Relaxed crystal structures

KOs2B2 (I4/mmm), relaxed in r2SCAN:
{"group": "I4/mmm", "cell": {"a": 3.951, "c": 11.878}, "sites": [["B", "4e", 0, 0, 0.3057], ["K", "2a", 0, 0, 0], ["Os", "4d", 0, 0.5, 0.25]]}

BaOs2B2 (Fddd), relaxed in r2SCAN:
{"group": "Fddd", "origin": 1, "cell": {"a": 6.468, "b": 9.58, "c": 10.426}, "sites": [["Ba", "8a", 0, 0, 0], ["Os", "16g", 0, 0, 0.3667], ["B", "16f", 0, 0.3285, 0]]}
